Relaxed structures from a DFT study of CH3CH2CH3 adsorbed on Si-terminated C49-TiSi2(021) (axes a < c < b)

They can include metastable forms and reference structures, such as a clean host or a free molecule. Learned potentials proposed many of the starting structures, and made any amorphous part.

A slab (C3H8Si60Ti30), relaxed in rev-vdW-DF2 with the first 50 atoms held:
101
Lattice="11.7086 0 0 -1.6479 11.592 0 0 0 27.5" pbc="T T F"
Si 1.822 2.099 6
Si 10.859 4.418 6
Si 8.188 6.736 6
Si 5.517 9.055 6
Si 2.845 11.373 6
Si 8.806 2.053 6.371
Si 6.135 4.371 6.371
Si 3.464 6.689 6.371
Si 0.793 9.008 6.371
Si 9.83 11.326 6.371
Ti 7.108 0.096 7.026
Ti 4.437 2.414 7.026
Ti 1.766 4.732 7.026
Ti -0.906 7.051 7.026
Ti 8.132 9.369 7.026
Ti 11.299 2.226 7.299
Ti 8.627 4.544 7.299
Ti 5.956 6.863 7.299
Ti 3.285 9.181 7.299
Ti 0.614 11.499 7.299
Si 9.6 0.269 7.954
Si 6.929 2.587 7.954
Si 4.258 4.906 7.954
Si 1.586 7.224 7.954
Si -1.085 9.543 7.954
Si 4.876 0.222 8.325
Si 2.205 2.541 8.325
Si -0.466 4.859 8.325
Si 8.571 7.177 8.325
Si 5.9 9.496 8.325
Si 0.732 0.844 9.162
Si 9.77 3.162 9.162
Si 7.098 5.481 9.162
Si 4.427 7.799 9.162
Si 1.756 10.117 9.162
Si 7.717 0.797 9.533
Si 5.045 3.115 9.533
Si 2.374 5.434 9.533
Si -0.297 7.752 9.533
Si 8.74 10.07 9.533
Ti 3.347 1.158 10.188
Ti 0.676 3.477 10.188
Ti 9.713 5.795 10.188
Ti 7.042 8.114 10.188
Ti 4.371 10.432 10.188
Ti 10.209 0.97 10.46
Ti 7.538 3.289 10.46
Ti 4.866 5.607 10.46
Ti 2.195 7.926 10.46
Ti -0.476 10.244 10.46
Si 5.845 1.337 11.136
Si 3.172 3.656 11.136
Si 0.501 5.973 11.135
Si 9.538 8.294 11.135
Si 6.867 10.611 11.137
Si 1.149 1.324 11.516
Si 10.186 3.642 11.516
Si 7.515 5.96 11.516
Si 4.844 8.279 11.516
Si 2.172 10.597 11.516
Si 8.715 1.948 12.326
Si 6.045 4.266 12.327
Si 3.373 6.585 12.327
Si 0.702 8.903 12.327
Si 9.738 11.221 12.324
Si 3.926 1.825 12.81
Si 1.254 4.143 12.815
Si 10.29 6.465 12.807
Si 7.62 8.78 12.814
Si 4.948 11.098 12.815
Ti 11.251 2.171 13.338
Ti 8.581 4.489 13.339
Ti 5.908 6.808 13.338
Ti 3.237 9.126 13.338
Ti 0.565 11.445 13.336
Ti 6.46 2.049 13.615
Ti 3.79 4.367 13.613
Ti 1.118 6.686 13.613
Ti 10.156 9.004 13.614
Ti 7.485 11.322 13.616
Si 4.791 0.129 14.367
Si 2.126 2.443 14.363
Si -0.555 4.772 14.359
Si 8.491 7.082 14.366
Si 5.817 9.401 14.367
Si 8.883 2.144 14.642
Si 6.215 4.464 14.643
Si 3.543 6.781 14.643
Si 0.873 9.101 14.644
Si 9.91 11.417 14.64
H 11.152 2.505 16.75
H 1.453 3.914 17.333
H 1.573 1.304 17.377
C -0.175 2.539 17.788
H -0.058 4.724 17.801
H 0.139 0.373 17.881
C 0.694 1.31 18.044
C 0.579 3.849 18.002
H 10.643 2.508 18.437
H 0.946 3.928 19.038
H 1.068 1.3 19.08

A slab (C3H8Si60Ti30), relaxed in rev-vdW-DF2 with the first 50 atoms held:
101
Lattice="11.7086 0 0 -1.6479 11.592 0 0 0 27.5" pbc="T T F"
Si 1.822 2.099 6
Si 10.859 4.418 6
Si 8.188 6.736 6
Si 5.517 9.055 6
Si 2.845 11.373 6
Si 8.806 2.053 6.371
Si 6.135 4.371 6.371
Si 3.464 6.689 6.371
Si 0.793 9.008 6.371
Si 9.83 11.326 6.371
Ti 7.108 0.096 7.026
Ti 4.437 2.414 7.026
Ti 1.766 4.732 7.026
Ti -0.906 7.051 7.026
Ti 8.132 9.369 7.026
Ti 11.299 2.226 7.299
Ti 8.627 4.544 7.299
Ti 5.956 6.863 7.299
Ti 3.285 9.181 7.299
Ti 0.614 11.499 7.299
Si 9.6 0.269 7.954
Si 6.929 2.587 7.954
Si 4.258 4.906 7.954
Si 1.586 7.224 7.954
Si -1.085 9.543 7.954
Si 4.876 0.222 8.325
Si 2.205 2.541 8.325
Si -0.466 4.859 8.325
Si 8.571 7.177 8.325
Si 5.9 9.496 8.325
Si 0.732 0.844 9.162
Si 9.77 3.162 9.162
Si 7.098 5.481 9.162
Si 4.427 7.799 9.162
Si 1.756 10.117 9.162
Si 7.717 0.797 9.533
Si 5.045 3.115 9.533
Si 2.374 5.434 9.533
Si -0.297 7.752 9.533
Si 8.74 10.07 9.533
Ti 3.347 1.158 10.188
Ti 0.676 3.477 10.188
Ti 9.713 5.795 10.188
Ti 7.042 8.114 10.188
Ti 4.371 10.432 10.188
Ti 10.209 0.97 10.46
Ti 7.538 3.289 10.46
Ti 4.866 5.607 10.46
Ti 2.195 7.926 10.46
Ti -0.476 10.244 10.46
Si 5.845 1.337 11.135
Si 3.172 3.656 11.135
Si 0.502 5.973 11.135
Si 9.538 8.293 11.135
Si 6.867 10.611 11.136
Si 1.149 1.324 11.516
Si 10.186 3.642 11.516
Si 7.515 5.961 11.516
Si 4.843 8.279 11.516
Si 2.172 10.598 11.516
Si 8.715 1.947 12.323
Si 6.045 4.266 12.327
Si 3.373 6.584 12.327
Si 0.702 8.903 12.327
Si 9.739 11.221 12.327
Si 3.927 1.824 12.809
Si 1.255 4.143 12.814
Si 10.29 6.464 12.807
Si 7.62 8.779 12.814
Si 4.948 11.098 12.814
Ti 11.25 2.172 13.338
Ti 8.581 4.489 13.336
Ti 5.908 6.807 13.338
Ti 3.237 9.126 13.338
Ti 0.565 11.445 13.339
Ti 6.461 2.049 13.614
Ti 3.791 4.366 13.614
Ti 1.118 6.685 13.613
Ti 10.156 9.003 13.614
Ti 7.485 11.322 13.615
Si 4.792 0.129 14.366
Si 2.13 2.442 14.362
Si -0.554 4.77 14.357
Si 8.491 7.08 14.367
Si 5.817 9.401 14.366
Si 8.883 2.144 14.639
Si 6.217 4.463 14.644
Si 3.543 6.781 14.643
Si 0.873 9.1 14.643
Si 9.909 11.417 14.643
H -0.265 2.356 16.729
H 9.964 4.315 17.324
H 0.861 4.537 17.317
C -0.296 2.746 17.764
H 9.224 2.775 17.83
H 1.855 3.145 17.801
C 10.078 3.449 17.999
C 0.903 3.664 17.989
H -0.22 1.862 18.42
H 10.006 3.826 19.031
H 0.921 4.042 19.024

A slab (C3H8Si60Ti30), relaxed in rev-vdW-DF2 with the first 50 atoms held:
101
Lattice="11.7086 0 0 -1.6479 11.592 0 0 0 27.5" pbc="T T F"
Si 1.822 2.099 6
Si 10.859 4.418 6
Si 8.188 6.736 6
Si 5.517 9.055 6
Si 2.845 11.373 6
Si 8.806 2.053 6.371
Si 6.135 4.371 6.371
Si 3.464 6.689 6.371
Si 0.793 9.008 6.371
Si 9.83 11.326 6.371
Ti 7.108 0.096 7.026
Ti 4.437 2.414 7.026
Ti 1.766 4.732 7.026
Ti -0.906 7.051 7.026
Ti 8.132 9.369 7.026
Ti 11.299 2.226 7.299
Ti 8.627 4.544 7.299
Ti 5.956 6.863 7.299
Ti 3.285 9.181 7.299
Ti 0.614 11.499 7.299
Si 9.6 0.269 7.954
Si 6.929 2.587 7.954
Si 4.258 4.906 7.954
Si 1.586 7.224 7.954
Si -1.085 9.543 7.954
Si 4.876 0.222 8.325
Si 2.205 2.541 8.325
Si -0.466 4.859 8.325
Si 8.571 7.177 8.325
Si 5.9 9.496 8.325
Si 0.732 0.844 9.162
Si 9.77 3.162 9.162
Si 7.098 5.481 9.162
Si 4.427 7.799 9.162
Si 1.756 10.117 9.162
Si 7.717 0.797 9.533
Si 5.045 3.115 9.533
Si 2.374 5.434 9.533
Si -0.297 7.752 9.533
Si 8.74 10.07 9.533
Ti 3.347 1.158 10.188
Ti 0.676 3.477 10.188
Ti 9.713 5.795 10.188
Ti 7.042 8.114 10.188
Ti 4.371 10.432 10.188
Ti 10.209 0.97 10.46
Ti 7.538 3.289 10.46
Ti 4.866 5.607 10.46
Ti 2.195 7.926 10.46
Ti -0.476 10.244 10.46
Si 5.843 1.338 11.135
Si 3.172 3.655 11.136
Si 0.502 5.973 11.135
Si 9.538 8.293 11.135
Si 6.867 10.61 11.135
Si 1.149 1.324 11.516
Si 10.186 3.642 11.516
Si 7.515 5.961 11.516
Si 4.844 8.279 11.516
Si 2.172 10.597 11.516
Si 8.716 1.948 12.327
Si 6.043 4.265 12.324
Si 3.373 6.584 12.326
Si 0.702 8.903 12.327
Si 9.739 11.221 12.327
Si 3.925 1.824 12.814
Si 1.253 4.143 12.814
Si 10.293 6.461 12.809
Si 7.62 8.781 12.814
Si 4.948 11.101 12.807
Ti 11.251 2.171 13.338
Ti 8.579 4.49 13.337
Ti 5.909 6.807 13.338
Ti 3.238 9.126 13.339
Ti 0.566 11.444 13.338
Ti 6.461 2.048 13.614
Ti 3.79 4.367 13.615
Ti 1.117 6.685 13.614
Ti 10.156 9.003 13.613
Ti 7.484 11.323 13.613
Si 4.796 0.126 14.366
Si 2.123 2.445 14.367
Si -0.551 4.766 14.367
Si 8.494 7.079 14.359
Si 5.811 9.409 14.359
Si 8.886 2.146 14.644
Si 6.215 4.46 14.639
Si 3.542 6.781 14.643
Si 0.872 9.101 14.643
Si 9.909 11.418 14.643
H 5.944 7.086 16.715
H 8.094 5.921 17.344
H 7.926 8.531 17.309
H 6.676 4.965 17.845
C 6.323 7.124 17.754
H 6.396 9.311 17.77
C 7.215 5.912 18.01
C 7.05 8.448 17.974
H 5.43 7.074 18.401
H 7.587 5.907 19.046
H 7.41 8.534 19.011

A slab (C3H8Si60Ti30), relaxed in rev-vdW-DF2 with the first 50 atoms held:
101
Lattice="11.7086 0 0 -1.6479 11.592 0 0 0 27.5" pbc="T T F"
Si 1.822 2.099 6
Si 10.859 4.418 6
Si 8.188 6.736 6
Si 5.517 9.055 6
Si 2.845 11.373 6
Si 8.806 2.053 6.371
Si 6.135 4.371 6.371
Si 3.464 6.689 6.371
Si 0.793 9.008 6.371
Si 9.83 11.326 6.371
Ti 7.108 0.096 7.026
Ti 4.437 2.414 7.026
Ti 1.766 4.732 7.026
Ti -0.906 7.051 7.026
Ti 8.132 9.369 7.026
Ti 11.299 2.226 7.299
Ti 8.627 4.544 7.299
Ti 5.956 6.863 7.299
Ti 3.285 9.181 7.299
Ti 0.614 11.499 7.299
Si 9.6 0.269 7.954
Si 6.929 2.587 7.954
Si 4.258 4.906 7.954
Si 1.586 7.224 7.954
Si -1.085 9.543 7.954
Si 4.876 0.222 8.325
Si 2.205 2.541 8.325
Si -0.466 4.859 8.325
Si 8.571 7.177 8.325
Si 5.9 9.496 8.325
Si 0.732 0.844 9.162
Si 9.77 3.162 9.162
Si 7.098 5.481 9.162
Si 4.427 7.799 9.162
Si 1.756 10.117 9.162
Si 7.717 0.797 9.533
Si 5.045 3.115 9.533
Si 2.374 5.434 9.533
Si -0.297 7.752 9.533
Si 8.74 10.07 9.533
Ti 3.347 1.158 10.188
Ti 0.676 3.477 10.188
Ti 9.713 5.795 10.188
Ti 7.042 8.114 10.188
Ti 4.371 10.432 10.188
Ti 10.209 0.97 10.46
Ti 7.538 3.289 10.46
Ti 4.866 5.607 10.46
Ti 2.195 7.926 10.46
Ti -0.476 10.244 10.46
Si 5.845 1.336 11.135
Si 3.172 3.656 11.135
Si 0.501 5.974 11.135
Si 9.538 8.293 11.135
Si 6.867 10.611 11.136
Si 1.149 1.324 11.516
Si 10.186 3.642 11.516
Si 7.515 5.96 11.516
Si 4.843 8.279 11.516
Si 2.172 10.597 11.516
Si 8.716 1.948 12.327
Si 6.045 4.266 12.327
Si 3.373 6.584 12.327
Si 0.702 8.903 12.327
Si 9.738 11.22 12.323
Si 3.928 1.824 12.807
Si 1.253 4.144 12.813
Si 10.291 6.462 12.81
Si 7.62 8.779 12.814
Si 4.948 11.098 12.815
Ti 11.252 2.17 13.338
Ti 8.58 4.489 13.339
Ti 5.908 6.807 13.338
Ti 3.237 9.126 13.338
Ti 0.565 11.445 13.336
Ti 6.461 2.048 13.615
Ti 3.79 4.366 13.613
Ti 1.118 6.686 13.614
Ti 10.156 9.003 13.614
Ti 7.485 11.322 13.615
Si 4.791 0.129 14.367
Si 2.129 2.442 14.355
Si -0.552 4.769 14.363
Si 8.49 7.081 14.366
Si 5.817 9.4 14.366
Si 8.886 2.144 14.644
Si 6.215 4.463 14.643
Si 3.543 6.78 14.643
Si 0.873 9.101 14.644
Si 9.91 11.414 14.639
H -0.239 2.297 16.754
H 1.955 1.173 17.307
H 1.725 3.778 17.323
H 0.575 0.175 17.827
C 0.167 2.326 17.782
H 0.19 4.514 17.834
C 1.093 1.132 17.995
C 0.868 3.664 18.007
H 11.002 2.244 18.452
H 1.493 1.119 19.021
H 1.252 3.741 19.036

A slab (C3H8Si60Ti30), relaxed in rev-vdW-DF2 with the first 50 atoms held:
101
Lattice="11.7086 0 0 -1.6479 11.592 0 0 0 27.5" pbc="T T F"
Si 1.822 2.099 6
Si 10.859 4.418 6
Si 8.188 6.736 6
Si 5.517 9.055 6
Si 2.845 11.373 6
Si 8.806 2.053 6.371
Si 6.135 4.371 6.371
Si 3.464 6.689 6.371
Si 0.793 9.008 6.371
Si 9.83 11.326 6.371
Ti 7.108 0.096 7.026
Ti 4.437 2.414 7.026
Ti 1.766 4.732 7.026
Ti -0.906 7.051 7.026
Ti 8.132 9.369 7.026
Ti 11.299 2.226 7.299
Ti 8.627 4.544 7.299
Ti 5.956 6.863 7.299
Ti 3.285 9.181 7.299
Ti 0.614 11.499 7.299
Si 9.6 0.269 7.954
Si 6.929 2.587 7.954
Si 4.258 4.906 7.954
Si 1.586 7.224 7.954
Si -1.085 9.543 7.954
Si 4.876 0.222 8.325
Si 2.205 2.541 8.325
Si -0.466 4.859 8.325
Si 8.571 7.177 8.325
Si 5.9 9.496 8.325
Si 0.732 0.844 9.162
Si 9.77 3.162 9.162
Si 7.098 5.481 9.162
Si 4.427 7.799 9.162
Si 1.756 10.117 9.162
Si 7.717 0.797 9.533
Si 5.045 3.115 9.533
Si 2.374 5.434 9.533
Si -0.297 7.752 9.533
Si 8.74 10.07 9.533
Ti 3.347 1.158 10.188
Ti 0.676 3.477 10.188
Ti 9.713 5.795 10.188
Ti 7.042 8.114 10.188
Ti 4.371 10.432 10.188
Ti 10.209 0.97 10.46
Ti 7.538 3.289 10.46
Ti 4.866 5.607 10.46
Ti 2.195 7.926 10.46
Ti -0.476 10.244 10.46
Si 5.843 1.338 11.135
Si 3.172 3.655 11.136
Si 0.502 5.973 11.135
Si 9.538 8.293 11.135
Si 6.867 10.61 11.135
Si 1.149 1.323 11.516
Si 10.186 3.642 11.516
Si 7.514 5.961 11.516
Si 4.844 8.279 11.517
Si 2.172 10.597 11.516
Si 8.716 1.948 12.327
Si 6.043 4.265 12.323
Si 3.372 6.584 12.326
Si 0.702 8.903 12.327
Si 9.739 11.221 12.327
Si 3.925 1.824 12.814
Si 1.253 4.143 12.814
Si 10.293 6.461 12.809
Si 7.62 8.78 12.815
Si 4.948 11.1 12.808
Ti 11.25 2.17 13.338
Ti 8.578 4.49 13.337
Ti 5.908 6.807 13.338
Ti 3.238 9.125 13.339
Ti 0.566 11.444 13.338
Ti 6.461 2.048 13.614
Ti 3.79 4.367 13.615
Ti 1.117 6.685 13.614
Ti 10.156 9.003 13.613
Ti 7.484 11.322 13.614
Si 4.796 0.126 14.366
Si 2.122 2.445 14.367
Si -0.552 4.765 14.367
Si 8.493 7.078 14.361
Si 5.812 9.408 14.361
Si 8.886 2.146 14.644
Si 6.215 4.46 14.638
Si 3.541 6.78 14.642
Si 0.872 9.1 14.643
Si 9.909 11.417 14.643
H 5.891 7.094 16.724
H 7.957 5.79 17.362
H 7.952 8.405 17.353
H 6.476 4.919 17.837
C 6.26 7.097 17.767
H 6.471 9.274 17.811
C 7.071 5.828 18.018
C 7.067 8.37 18.009
H 5.359 7.096 18.404
H 7.43 5.787 19.058
H 7.423 8.42 19.05
